Relaxed structures from a DFT study of these cases:
- Ga in place of one Al atom in the top plane of the Al-terminated Al3Ta(110) surface
- Ga in place of one Al atom 1.1 Å below the Al-terminated Al3Ta(110) surface
- Ga in place of one Al atom 4.0 Å below the Al-terminated Al3Ta(110) surface
- Ga in place of one Al atom 5.3 Å below the Al-terminated Al3Ta(110) surface

They can include metastable forms, forms that only their symmetry keeps from distorting, and reference structures, such as a clean host or a free molecule. Many lattices were held, and may come from another functional. Learned potentials proposed many of the starting structures, and made any amorphous part.

A slab (41 Al, 1 Ga and 12 Ta atoms), relaxed in rev-vdW-DF2 with the first 18 atoms held:
54
Lattice="8.5481 0 0 -4.2741 8.1571 0 0 0 24.4" pbc="T T F"
Al 2.137 1.359 5.5
Al 6.411 1.359 5.5
Al -2.137 4.079 5.5
Al 2.137 4.079 5.5
Al -2.137 6.798 5.5
Al 2.137 6.798 5.5
Ta 0 0 6.859
Al 4.274 0 6.859
Al 0 2.719 6.859
Ta 4.274 2.719 6.859
Ta 0 5.438 6.859
Al 4.274 5.438 6.859
Al 2.137 1.359 8.219
Al 6.411 1.359 8.219
Al -2.137 4.079 8.219
Al 2.137 4.079 8.219
Al -2.137 6.798 8.219
Al 2.137 6.798 8.219
Al 0.001 0 9.589
Ta 4.274 0 9.608
Ta 0 2.719 9.608
Al 4.274 2.719 9.589
Al 0.002 5.438 9.589
Ta 4.274 5.438 9.608
Al 2.138 1.359 10.945
Al 6.411 1.359 10.943
Al -2.137 4.078 10.938
Al 2.137 4.078 10.944
Al -2.137 6.798 10.943
Al 2.136 6.798 10.945
Ta 0 0 12.311
Al 4.274 0 12.319
Al 0.004 2.718 12.317
Ta 4.275 2.719 12.31
Ta -0.001 5.438 12.31
Al 4.272 5.439 12.318
Al 2.139 1.358 13.648
Al 6.411 1.359 13.641
Al -2.137 4.078 13.629
Al 2.137 4.078 13.644
Al -2.137 6.798 13.641
Al 2.136 6.798 13.647
Ta 4.274 0 15.029
Ta -0.002 2.717 15.024
Ta 4.276 5.439 15.024
Al 0.001 0 15.235
Al 4.27 2.72 15.234
Al 0.005 5.436 15.233
Ga -2.137 4.078 16.242
Al 2.135 1.361 16.287
Al 6.406 1.368 16.276
Al 2.137 4.078 16.284
Al -2.131 6.788 16.276
Al 2.14 6.795 16.286

A slab (41 Al, 1 Ga and 12 Ta atoms), relaxed in rev-vdW-DF2 with the first 18 atoms held:
54
Lattice="8.5481 0 0 -4.2741 8.1571 0 0 0 24.4" pbc="T T F"
Al 2.137 1.359 5.5
Al 6.411 1.359 5.5
Al -2.137 4.079 5.5
Al 2.137 4.079 5.5
Al -2.137 6.798 5.5
Al 2.137 6.798 5.5
Ta 0 0 6.859
Al 4.274 0 6.859
Al 0 2.719 6.859
Ta 4.274 2.719 6.859
Ta 0 5.438 6.859
Al 4.274 5.438 6.859
Al 2.137 1.359 8.219
Al 6.411 1.359 8.219
Al -2.137 4.079 8.219
Al 2.137 4.079 8.219
Al -2.137 6.798 8.219
Al 2.137 6.798 8.219
Al 0.001 0 9.591
Ta 4.274 0 9.606
Ta 0 2.718 9.609
Al 4.275 2.72 9.588
Al 0 5.437 9.588
Ta 4.274 5.439 9.609
Al 2.136 1.359 10.942
Al 6.412 1.359 10.942
Al -2.137 4.078 10.944
Al 2.137 4.078 10.944
Al -2.138 6.798 10.942
Al 2.138 6.798 10.942
Ta 0 0 12.317
Al 4.274 0 12.31
Al 0.001 2.713 12.322
Ta 4.274 2.723 12.307
Ta 0 5.434 12.307
Al 4.275 5.444 12.322
Al 2.143 1.36 13.637
Al 6.405 1.36 13.637
Al -2.137 4.078 13.645
Al 2.137 4.079 13.645
Al -2.131 6.797 13.637
Al 2.131 6.797 13.637
Ta 4.274 0 15.018
Ta 0 2.702 15.029
Ta 4.274 5.455 15.029
Al 4.274 2.727 15.215
Al 0 5.43 15.215
Ga 0 0 15.334
Al 2.156 1.359 16.277
Al 6.392 1.359 16.277
Al -2.137 4.078 16.282
Al 2.137 4.079 16.283
Al -2.119 6.797 16.277
Al 2.118 6.798 16.277

A slab (41 Al, 1 Ga and 12 Ta atoms), relaxed in rev-vdW-DF2 with the first 18 atoms held:
54
Lattice="8.5481 0 0 -4.2741 8.1571 0 0 0 24.4" pbc="T T F"
Al 2.137 1.359 5.5
Al 6.411 1.359 5.5
Al -2.137 4.079 5.5
Al 2.137 4.079 5.5
Al -2.137 6.798 5.5
Al 2.137 6.798 5.5
Ta 0 0 6.859
Al 4.274 0 6.859
Al 0 2.719 6.859
Ta 4.274 2.719 6.859
Ta 0 5.438 6.859
Al 4.274 5.438 6.859
Al 2.137 1.359 8.219
Al 6.411 1.359 8.219
Al -2.137 4.079 8.219
Al 2.137 4.079 8.219
Al -2.137 6.798 8.219
Al 2.137 6.798 8.219
Ta 4.274 0.004 9.606
Ta 0 2.715 9.606
Al 4.275 2.722 9.59
Al 0.001 5.438 9.587
Ta 4.274 5.438 9.619
Al 4.275 8.154 9.59
Al 2.137 1.359 10.945
Al 6.411 1.359 10.945
Al -2.127 4.077 10.94
Al 2.128 4.077 10.94
Al -2.127 6.799 10.94
Al 2.128 6.799 10.94
Al 4.275 0.003 12.314
Al 0.001 2.716 12.315
Ta 4.274 2.731 12.309
Ta 0 5.438 12.307
Ga 4.275 5.438 12.319
Ta 4.274 8.145 12.309
Al 2.137 1.359 13.641
Al 6.411 1.359 13.641
Al -2.124 4.077 13.642
Al 2.125 4.077 13.643
Al -2.124 6.799 13.642
Al 2.125 6.799 13.643
Ta 4.275 0.002 15.023
Ta 0.001 2.717 15.023
Ta 4.275 5.438 15.005
Al 4.275 2.722 15.224
Al 0.001 5.438 15.235
Al -4.273 8.154 15.224
Al 2.138 1.359 16.278
Al 6.412 1.359 16.278
Al 2.141 4.08 16.277
Al 6.409 4.079 16.276
Al -2.139 6.796 16.276
Al 2.141 6.796 16.277

A slab (41 Al, 1 Ga and 12 Ta atoms), relaxed in rev-vdW-DF2 with the first 18 atoms held:
54
Lattice="8.5481 0 0 -4.2741 8.1571 0 0 0 24.4" pbc="T T F"
Al 2.137 1.359 5.5
Al 6.411 1.359 5.5
Al -2.137 4.079 5.5
Al 2.137 4.079 5.5
Al -2.137 6.798 5.5
Al 2.137 6.798 5.5
Ta 0 0 6.859
Al 4.274 0 6.859
Al 0 2.719 6.859
Ta 4.274 2.719 6.859
Ta 0 5.438 6.859
Al 4.274 5.438 6.859
Al 2.137 1.359 8.219
Al 6.411 1.359 8.219
Al -2.137 4.079 8.219
Al 2.137 4.079 8.219
Al -2.137 6.798 8.219
Al 2.137 6.798 8.219
Al 0 0 9.587
Ta 4.274 0 9.609
Ta -0.003 2.718 9.605
Al 4.287 2.716 9.585
Al -0.012 5.441 9.585
Ta 4.277 5.438 9.605
Al 2.137 1.364 10.942
Al 6.411 1.355 10.942
Al -2.137 4.078 10.944
Ga 2.137 4.078 10.937
Al -2.137 6.801 10.942
Al 2.137 6.792 10.942
Ta 0 -0.001 12.305
Al 4.275 0 12.315
Al -0.012 2.715 12.316
Ta 4.278 2.718 12.309
Ta -0.004 5.439 12.308
Al 4.288 5.44 12.316
Al 2.139 1.36 13.641
Al 6.411 1.358 13.643
Al -2.137 4.078 13.646
Al 2.137 4.078 13.633
Al -2.138 6.798 13.643
Al 2.135 6.796 13.641
Ta 4.274 -0.001 15.021
Ta 0.003 2.72 15.018
Ta 4.271 5.436 15.018
Al 0.001 -0.001 15.229
Al 4.277 2.718 15.228
Al -0.002 5.438 15.228
Al 2.138 1.359 16.278
Al 6.413 1.36 16.28
Al -2.137 4.078 16.283
Al 2.137 4.078 16.274
Al -2.138 6.796 16.281
Al 2.137 6.797 16.278
